Relaxed structures from a DFT study of Sn on Ge's site in free-standing monolayer GeSe (puckered)

They can include metastable forms and reference structures, such as a clean host or a free molecule. Learned potentials proposed many of the starting structures, and made any amorphous part.

A slab (Ge49Se50Sn, charge -1, net moment 1 μB), relaxed in HSE06:
100
Lattice="18.9911 0 0 0 23.0254 0 0 0 19" pbc="T T F"
Ge 7.601 4.546 8.129
Ge 15.187 4.549 8.134
Ge 3.815 4.557 8.123
Ge 11.395 4.564 8.122
Ge 18.966 4.558 8.125
Ge 3.809 9.17 8.084
Ge 7.623 9.178 8.089
Ge 11.395 9.173 8.093
Ge 15.165 9.179 8.093
Ge 18.973 9.171 8.086
Ge 3.804 13.77 8.078
Ge 7.613 13.779 8.08
Ge 11.396 13.788 8.085
Ge 15.173 13.779 8.082
Ge 18.977 13.77 8.079
Ge 3.805 18.387 8.11
Ge 7.617 18.367 8.089
Ge 11.395 18.359 8.085
Ge 15.17 18.368 8.092
Ge 18.976 18.386 8.109
Ge 7.621 22.962 8.116
Ge 11.395 22.968 8.116
Ge 15.165 22.962 8.118
Se 9.497 2.811 8.233
Se 13.29 2.81 8.235
Se 1.896 7.443 8.194
Se 5.708 7.443 8.199
Se 9.497 7.418 8.207
Se 13.289 7.417 8.208
Se 17.078 7.44 8.203
Se 1.897 12.042 8.181
Se 5.697 12.037 8.18
Se 9.496 12.028 8.178
Se 13.291 12.024 8.179
Se 17.088 12.034 8.182
Se 5.693 16.642 8.186
Se 9.497 16.601 8.171
Se 13.29 16.599 8.172
Se 17.091 16.638 8.188
Se 1.896 16.659 8.196
Se 5.709 21.229 8.21
Se 9.504 21.21 8.208
Se 13.282 21.208 8.208
Se 17.075 21.224 8.212
Se 1.896 21.258 8.245
Ge 3.816 22.981 8.188
Ge 18.964 22.979 8.187
Se 5.694 2.807 8.272
Se 17.09 2.805 8.276
Se 1.896 2.86 8.27
Se 0.002 9.729 10.54
Se 3.794 9.728 10.538
Se 7.592 9.747 10.54
Se 15.193 9.749 10.543
Se 11.392 9.756 10.539
Se 0.003 14.325 10.534
Se 3.792 14.324 10.533
Se 7.587 14.331 10.533
Se 11.392 14.337 10.537
Se 15.198 14.333 10.535
Se 7.602 18.901 10.543
Se 11.392 18.905 10.54
Se 15.183 18.904 10.545
Se 7.622 0.489 10.572
Se 11.392 0.511 10.568
Se 15.162 0.49 10.573
Se 7.592 5.145 10.571
Se 11.392 5.144 10.567
Se 15.193 5.148 10.575
Se 3.805 5.162 10.569
Se 18.983 5.162 10.57
Ge 1.9 6.919 10.65
Ge 1.9 11.483 10.633
Ge 5.681 11.484 10.632
Ge 9.484 11.484 10.633
Ge 13.297 11.483 10.636
Ge 17.106 11.482 10.635
Ge 1.899 16.08 10.641
Ge 5.679 16.076 10.636
Ge 9.481 16.067 10.629
Ge 13.301 16.065 10.63
Ge 17.107 16.074 10.639
Se 3.8 18.921 10.57
Se 18.986 18.922 10.568
Se 3.878 0.407 10.658
Se 18.908 0.409 10.657
Ge 5.708 2.214 10.723
Ge 9.49 2.239 10.684
Ge 13.291 2.237 10.686
Ge 17.079 2.209 10.725
Ge 5.701 6.909 10.655
Ge 9.485 6.873 10.665
Ge 13.296 6.873 10.666
Ge 17.088 6.907 10.66
Ge 9.486 20.635 10.659
Ge 13.294 20.633 10.66
Ge 1.899 20.679 10.685
Ge 5.695 20.667 10.663
Ge 17.092 20.664 10.665
Sn 1.901 2.344 10.922

A slab (Ge49Se50Sn, charge -2), relaxed in HSE06:
100
Lattice="18.9911 0 0 0 23.0254 0 0 0 19" pbc="T T F"
Ge 0.001 13.805 7.812
Ge 3.802 13.809 7.832
Ge 7.596 13.827 7.826
Ge 15.179 13.84 7.799
Ge 11.4 13.854 7.806
Se 9.469 16.64 7.834
Se 13.31 16.565 7.777
Se 17.137 16.641 7.845
Ge 15.204 18.349 7.783
Ge 11.403 18.352 7.791
Se 1.91 12.065 7.945
Se 9.49 12.102 7.931
Se 13.287 12.096 7.911
Se 17.091 12.083 7.913
Se 1.914 16.718 7.932
Se 5.688 16.727 7.93
Ge 0.003 18.443 7.88
Ge 7.61 18.455 7.888
Ge 11.39 9.134 7.963
Ge 3.803 9.23 7.969
Ge 7.641 9.208 7.973
Ge 15.155 9.152 7.956
Ge 18.932 9.232 7.953
Se 5.694 12.075 7.954
Ge 3.802 18.496 7.957
Se 9.545 21.169 7.955
Se 13.305 21.193 7.982
Se 17.061 21.192 7.957
Ge 11.413 22.919 7.98
Ge 15.185 22.933 7.974
Ge 3.799 4.607 8.148
Se 1.864 7.539 8.122
Se 5.691 21.242 8.107
Se 1.91 21.26 8.116
Ge 0.035 4.548 8.248
Ge 11.305 4.492 8.213
Ge 15.238 4.517 8.189
Se 9.486 7.435 8.199
Se 13.276 7.408 8.187
Se 5.724 7.521 8.157
Se 17.071 7.465 8.168
Ge 7.636 22.954 8.184
Ge 18.965 22.984 8.151
Se 13.281 2.839 8.283
Ge 7.506 4.467 8.313
Se 9.42 2.766 8.445
Se 17.14 2.812 8.392
Ge 3.804 23.023 8.353
Se 1.966 2.927 8.569
Se 5.559 2.863 8.672
Se 11.396 14.422 10.242
Se 15.198 14.403 10.235
Se 11.418 18.784 10.236
Se 15.203 18.802 10.233
Se 0.008 14.383 10.252
Se 3.8 14.408 10.273
Se 7.591 14.409 10.263
Ge 17.097 16.131 10.304
Ge 9.496 16.165 10.298
Ge 13.298 16.177 10.252
Se 7.645 18.891 10.34
Se 18.952 18.901 10.338
Se 3.797 9.875 10.398
Se 7.617 9.898 10.392
Se 11.398 9.886 10.361
Se 15.17 9.888 10.358
Se 18.962 9.895 10.379
Ge 1.887 11.608 10.416
Ge 5.704 11.611 10.423
Ge 9.516 11.631 10.398
Ge 13.284 11.625 10.38
Ge 17.061 11.628 10.382
Ge 1.895 16.136 10.366
Ge 5.701 16.153 10.366
Se 3.793 18.912 10.423
Ge 13.297 20.48 10.413
Ge 9.483 20.693 10.425
Ge 17.095 20.679 10.416
Se 11.462 0.337 10.469
Se 15.151 0.363 10.459
Se 3.773 5.467 10.544
Ge 1.878 20.662 10.542
Ge 5.712 20.678 10.547
Se 7.742 0.083 10.634
Se 18.881 0.192 10.594
Se 11.378 5.19 10.625
Se 15.19 5.206 10.605
Se 18.985 5.324 10.639
Ge 17.055 6.988 10.65
Ge 1.847 7.135 10.604
Ge 5.728 7.106 10.639
Ge 13.297 2.086 10.683
Se 7.574 5.287 10.684
Ge 13.28 6.908 10.661
Ge 9.501 6.955 10.681
Se 3.856 0.045 10.834
Ge 9.453 1.896 10.837
Ge 17.135 1.966 10.793
Ge 5.169 2.296 11.11
Sn 2.387 2.454 11.223

A slab (Ge49Se50Sn), relaxed in rev-vdW-DF2:
100
Lattice="19.7983 0 0 0 21.4263 0 0 0 19" pbc="T T F"
Se 9.896 11.142 8.049
Se 13.862 11.141 8.05
Se 9.898 2.568 8.115
Se 13.861 2.567 8.117
Se 1.979 6.848 8.105
Se 9.9 6.849 8.082
Se 13.858 6.849 8.083
Se 5.946 6.857 8.089
Se 17.812 6.856 8.092
Ge 3.962 8.608 8.143
Ge 7.925 8.612 8.129
Ge 11.879 8.606 8.12
Ge 15.834 8.611 8.13
Ge 19.796 8.607 8.144
Se 1.98 11.138 8.077
Se 5.933 11.138 8.066
Se 17.825 11.139 8.067
Ge 0.003 12.897 8.135
Ge 3.957 12.897 8.134
Ge 7.917 12.895 8.117
Ge 11.879 12.899 8.111
Ge 15.841 12.895 8.117
Se 1.98 15.437 8.099
Se 5.93 15.433 8.083
Se 9.897 15.416 8.053
Se 13.861 15.417 8.054
Se 17.828 15.433 8.084
Ge 7.916 17.18 8.141
Ge 11.879 17.168 8.124
Ge 15.843 17.18 8.142
Se 5.945 19.707 8.121
Se 9.903 19.705 8.097
Se 13.855 19.705 8.098
Se 17.813 19.707 8.123
Ge 7.923 0.032 8.173
Ge 11.879 0.036 8.159
Ge 15.835 0.032 8.175
Se 1.981 2.578 8.226
Se 5.936 2.559 8.164
Se 17.822 2.559 8.167
Ge 0.004 4.322 8.204
Ge 3.956 4.322 8.202
Ge 7.913 4.318 8.173
Ge 11.88 4.323 8.157
Ge 15.846 4.318 8.176
Ge 0.003 17.196 8.174
Ge 3.957 17.196 8.173
Se 1.98 19.73 8.177
Ge 3.968 0.053 8.262
Ge 19.79 0.052 8.263
Ge 9.914 2.181 10.632
Ge 13.844 2.181 10.634
Ge 1.98 6.516 10.629
Ge 5.977 6.516 10.613
Ge 9.908 6.486 10.605
Ge 13.849 6.486 10.606
Ge 17.781 6.516 10.615
Se 7.927 9.014 10.646
Se 11.879 9.014 10.635
Se 15.831 9.014 10.647
Ge 1.98 10.763 10.596
Ge 5.945 10.765 10.586
Ge 9.906 10.772 10.57
Ge 13.852 10.771 10.57
Ge 17.813 10.766 10.587
Se 7.919 13.275 10.637
Se 11.879 13.273 10.631
Se 15.838 13.275 10.637
Ge 1.98 15.033 10.612
Ge 5.942 15.031 10.598
Ge 9.899 15.031 10.572
Ge 13.859 15.031 10.572
Ge 17.816 15.031 10.599
Se 11.879 17.533 10.648
Ge 5.957 19.299 10.637
Ge 9.907 19.292 10.611
Ge 13.851 19.292 10.612
Ge 17.802 19.299 10.639
Se 7.952 0.408 10.696
Se 11.878 0.418 10.679
Se 15.806 0.408 10.698
Ge 5.989 2.158 10.683
Ge 17.769 2.158 10.685
Se 7.933 4.735 10.685
Se 11.879 4.724 10.672
Se 15.825 4.736 10.687
Se 3.986 4.774 10.709
Se 19.772 4.774 10.711
Se 3.963 9.008 10.659
Se 19.795 9.009 10.659
Se -0.001 13.277 10.655
Se 3.96 13.277 10.654
Se 7.941 17.532 10.662
Se 15.818 17.532 10.663
Se 3.966 17.553 10.698
Se 19.791 17.552 10.699
Ge 1.98 19.304 10.681
Se 4.063 0.35 10.791
Se 19.695 0.35 10.791
Sn 1.98 2.244 10.951

A slab (Ge49Se50Sn, charge -2), relaxed in rev-vdW-DF2:
100
Lattice="19.7983 0 0 0 21.4263 0 0 0 19" pbc="T T F"
Se 1.974 11.141 7.905
Se 5.948 11.139 7.913
Se 9.927 11.128 7.897
Se 13.855 11.071 7.897
Se 17.785 11.135 7.884
Se 1.974 15.432 7.928
Se 5.947 15.428 7.922
Se 9.905 15.395 7.87
Se 13.862 15.407 7.854
Se 17.822 15.418 7.882
Se 1.939 6.91 8.037
Ge 3.965 12.899 7.984
Ge 7.965 12.895 7.98
Ge 11.939 12.919 7.96
Ge 15.762 12.91 7.951
Ge 19.756 12.893 7.972
Ge 11.861 17.2 8.034
Ge 15.85 17.204 8.033
Se 9.904 19.692 8.044
Se 13.857 19.712 8.038
Se 17.81 19.698 8.036
Se 13.849 6.745 8.098
Se 9.887 6.776 8.121
Se 17.81 6.797 8.096
Se 5.976 6.898 8.058
Ge 11.881 8.533 8.08
Ge 15.812 8.546 8.072
Ge 3.959 8.632 8.068
Ge 7.99 8.619 8.075
Ge 19.718 8.634 8.053
Ge 3.968 17.195 8.105
Ge 7.952 17.191 8.064
Ge 19.778 17.193 8.061
Se 1.98 19.681 8.125
Se 5.939 19.674 8.11
Ge 11.871 0.03 8.205
Ge 15.839 0.037 8.196
Se 13.853 2.536 8.202
Ge 3.954 4.371 8.244
Ge 0.012 0.049 8.31
Ge 7.906 0.04 8.329
Se 9.835 2.508 8.288
Se 17.867 2.517 8.267
Ge 0.052 4.29 8.306
Ge 11.823 4.266 8.282
Ge 15.877 4.272 8.27
Se 2.055 2.589 8.444
Ge 7.826 4.244 8.355
Se 5.807 2.55 8.545
Ge 3.957 21.421 8.458
Ge 1.953 10.839 10.429
Ge 5.959 10.838 10.436
Ge 9.948 10.829 10.421
Ge 13.851 10.792 10.428
Ge 17.763 10.828 10.408
Ge 1.969 15.031 10.432
Ge 5.953 15.04 10.428
Ge 17.787 15.035 10.397
Ge 9.916 15.057 10.393
Ge 13.85 15.095 10.374
Se 3.958 13.274 10.501
Se 7.935 13.27 10.489
Se 11.902 13.284 10.463
Se 15.814 13.284 10.457
Se 19.778 13.265 10.485
Se 11.884 17.468 10.542
Se 15.838 17.477 10.543
Ge 13.853 19.193 10.537
Ge 13.853 6.451 10.63
Ge 17.829 6.504 10.631
Ge 1.915 6.696 10.57
Ge 6.005 6.683 10.59
Se 11.887 9.037 10.563
Se 15.821 9.038 10.558
Se 3.955 9.093 10.569
Se 7.95 9.09 10.574
Se 19.758 9.094 10.554
Se 3.961 17.427 10.632
Se 7.98 17.416 10.58
Se 19.751 17.453 10.587
Ge 1.96 19.211 10.615
Ge 5.952 19.236 10.616
Ge 9.806 19.342 10.566
Ge 17.885 19.342 10.553
Se 11.898 0.326 10.737
Se 15.821 0.332 10.728
Ge 13.856 2.111 10.703
Se 3.947 5.059 10.708
Ge 9.871 6.481 10.658
Se 7.967 0.185 10.829
Se 19.749 0.22 10.812
Ge 9.838 1.994 10.787
Ge 17.867 2.024 10.769
Se 11.864 4.711 10.772
Se 15.847 4.721 10.76
Se 0.027 4.797 10.78
Se 7.88 4.781 10.815
Ge 5.387 2.174 11.036
Se 4.027 21.305 10.987
Sn 2.445 2.303 11.146
